Relaxed crystal structures

CdIn4As4Se (R3m), relaxed in r2SCANh:
{"group": "R3m", "cell": {"a": 4.305, "c": 52.98}, "sites": [["Cd", "3a", 0, 0, 0], ["In", "3a", 0, 0, 0.1982], ["In", "3a", 0, 0, 0.3986], ["In", "3a", 0, 0, 0.5977], ["In", "3a", 0, 0, 0.7984], ["As", "3a", 0, 0, 0.049], ["As", "3a", 0, 0, 0.2483], ["As", "3a", 0, 0, 0.4488], ["As", "3a", 0, 0, 0.8485], ["Se", "3a", 0, 0, 0.6472]]}
